Relaxed surfaces of RuPd7Si4 (P-43m)

Miller indices refer to the conventional cell with roughly a = 5.6 Å. A slab's termination, or an adsorbate's site, needn't be the most stable one. Unless it was free, the lattice is the bulk crystal's, which may come from another functional.

A (111) slab (28 Pd, 4 Ru and 16 Si atoms), relaxed in r2SCAN with the first 24 atoms held:
48
Lattice="8.0116 0 0 4.0058 6.9382 0 0 0 25.8675" pbc="T T F"
Pd 0 0 10.481
Pd 4.006 0 10.481
Pd 2.003 3.469 10.481
Pd 6.009 3.469 10.481
Si 8.012 4.625 11.211
Si 2.074 1.198 11.328
Si 5.937 1.198 11.328
Si 4.006 4.543 11.328
Ru 4.006 2.313 12.116
Pd 8.012 2.313 12.116
Pd 6.009 5.782 12.116
Pd 10.014 5.782 12.116
Pd 2.003 1.156 13.751
Pd 6.009 1.156 13.751
Pd 4.006 4.625 13.751
Pd 8.012 4.625 13.751
Si 4.006 2.313 14.481
Si 8.012 2.23 14.598
Si 5.937 5.823 14.598
Si 10.086 5.823 14.598
Ru 0 0 15.387
Pd 4.006 0 15.387
Pd 2.003 3.469 15.387
Pd 6.009 3.469 15.387
Pd 8.012 2.247 7.289
Pd 5.952 5.815 7.289
Pd 10.071 5.815 7.289
Pd 4.006 2.313 7.453
Si 0 0 8.037
Si 6.085 3.513 8.002
Si 9.938 3.513 8.002
Si 8.012 6.85 8.002
Ru 8.012 4.625 8.81
Pd 1.994 1.151 8.863
Pd 6.018 1.151 8.863
Pd 4.006 4.636 8.863
Pd 4.006 2.313 17.01
Pd 8.012 2.354 17.016
Pd 6.044 5.761 17.016
Pd 9.979 5.761 17.016
Si 0 0 17.743
Si 6.079 3.51 17.933
Si 9.945 3.51 17.933
Si 8.012 6.857 17.933
Pd 1.996 1.152 18.501
Pd 6.016 1.152 18.501
Pd 4.006 4.634 18.501
Ru 8.012 4.625 18.656

A (110) slab (21 Pd, 3 Ru and 12 Si atoms), relaxed in r2SCAN with the first 12 atoms held:
36
Lattice="5.6651 0 0 0 8.0116 0 0 0 24.5061" pbc="T T F"
Pd 0 0 11.216
Pd 2.833 0 11.216
Si 4.299 2.074 11.216
Ru 0 4.006 11.216
Pd 2.833 4.006 11.216
Si 4.299 5.937 11.216
Si 1.366 4.006 13.147
Pd 0 2.003 13.219
Pd 2.833 2.003 13.219
Pd 0 6.009 13.219
Pd 2.833 6.009 13.219
Si 1.366 0 13.29
Ru 0.069 0 7.223
Si 4.361 1.92 7.203
Si 4.361 6.091 7.203
Pd 2.871 0 7.257
Pd 0.038 4.006 7.28
Pd 2.978 4.006 7.367
Si 1.395 0 9.149
Pd 0.018 1.984 9.227
Pd 2.842 1.989 9.227
Pd 0.018 6.027 9.227
Pd 2.842 6.023 9.227
Si 1.382 4.006 9.259
Pd 2.829 0 15.207
Ru 5.647 0 15.236
Pd 0.018 4.006 15.192
Pd 2.889 4.006 15.172
Si 4.304 1.933 15.25
Si 4.304 6.079 15.25
Pd 2.805 2.002 17.143
Pd 2.805 6.009 17.143
Si 1.337 0 17.156
Pd 0.047 2.069 17.2
Si 1.473 4.006 17.19
Pd 0.047 5.942 17.2

A (100) slab (14 Pd, 2 Ru and 8 Si atoms), relaxed in r2SCAN with the first 12 atoms held:
24
Lattice="5.6651 0 0 0 5.6651 0 0 0 24.2833" pbc="T T F"
Ru 0 0 10.043
Pd 2.833 0 10.043
Pd 0 2.833 10.043
Pd 2.833 2.833 10.043
Si 1.366 1.366 11.408
Si 4.299 4.299 11.408
Pd 0 0 12.875
Pd 2.833 0 12.875
Pd 0 2.833 12.875
Pd 2.833 2.833 12.875
Si 4.299 1.366 14.342
Si 1.366 4.299 14.342
Pd 0.405 0.405 7.301
Pd 2.397 2.397 7.435
Pd 5.217 3.222 7.381
Pd 3.222 5.217 7.381
Si 4.297 1.351 8.569
Si 1.351 4.297 8.569
Ru 0 0 15.705
Pd 2.833 0 15.729
Pd 0 2.833 15.729
Pd 2.832 2.832 15.755
Si 1.337 1.337 16.972
Si 4.33 4.33 16.973

A (210) slab (35 Pd, 5 Ru and 20 Si atoms), relaxed in r2SCAN with the first 22 atoms held:
60
Lattice="5.6651 0 0 0 12.6675 0 0 0 26.9969" pbc="T T F"
Ru 0 5.067 11.576
Pd 2.833 5.067 11.576
Pd 0 11.401 11.576
Pd 2.833 11.401 11.576
Si 4.299 6.899 12.186
Si 1.366 0.611 12.277
Pd 0 2.533 12.842
Pd 2.833 2.533 12.842
Pd 0 8.867 12.842
Pd 2.833 8.867 12.842
Si 1.366 4.456 13.408
Si 4.299 10.835 13.498
Ru 0 0 14.109
Pd 2.833 0 14.109
Pd 0 6.334 14.109
Pd 2.833 6.334 14.109
Si 4.299 1.832 14.72
Si 1.366 8.211 14.81
Pd 0 3.8 15.376
Pd 2.833 3.8 15.376
Pd 0 10.134 15.376
Pd 2.833 10.134 15.376
Si 1.281 10.938 7.398
Pd 2.776 0.026 7.887
Pd 5.626 0.132 7.864
Pd 0.022 6.324 7.902
Pd 2.881 6.33 7.999
Si 4.328 8.207 8.407
Si 1.443 1.918 8.459
Pd 0.015 3.724 8.988
Pd 2.832 3.748 9.043
Pd 2.816 10.045 8.968
Ru 5.601 10.088 9.019
Si 4.255 11.926 9.638
Si 1.364 5.609 9.707
Pd 0.028 7.602 10.334
Pd 2.874 1.263 10.365
Pd 5.664 1.268 10.355
Pd 2.843 7.619 10.367
Si 1.375 9.526 10.85
Si 4.307 3.249 10.929
Si 1.375 12.052 15.964
Si 4.301 5.746 16.077
Pd 0.027 1.278 16.615
Pd 2.841 1.275 16.603
Pd 2.84 7.59 16.615
Ru 5.643 7.615 16.641
Si 1.415 3.191 17.321
Si 4.296 9.512 17.284
Pd 2.931 11.492 17.845
Pd 0.062 11.437 17.918
Pd 0.057 5.103 17.973
Pd 2.847 5.117 18.008
Si 4.372 0.651 18.54
Si 1.353 7.092 18.46
Pd 2.762 8.943 18.992
Ru 0.133 2.413 19.126
Pd 2.853 2.415 19.102
Pd 5.632 8.902 19.117
Si 4.371 4.083 19.597
